Relaxed surfaces of LaAs (Fm-3m)

Miller indices refer to the conventional cell with roughly a = 6.2 Å. A slab's termination, or an adsorbate's site, needn't be the most stable one. Unless it was free, the lattice is the bulk crystal's, which may come from another functional.

A (100) slab (5 As and 5 La atoms), relaxed in r2SCAN:
10
Lattice="4.3849 0 0 0 4.3849 0 0 0 28.0423" pbc="T T F"
La 0 0 7.91
As 2.192 2.192 7.852
As 0 0 10.918
La 2.192 2.192 10.918
La 0 0 14.021
As 2.192 2.192 14.021
As 0 0 17.124
La 2.192 2.192 17.125
La 0 0 20.133
As 2.192 2.192 20.191
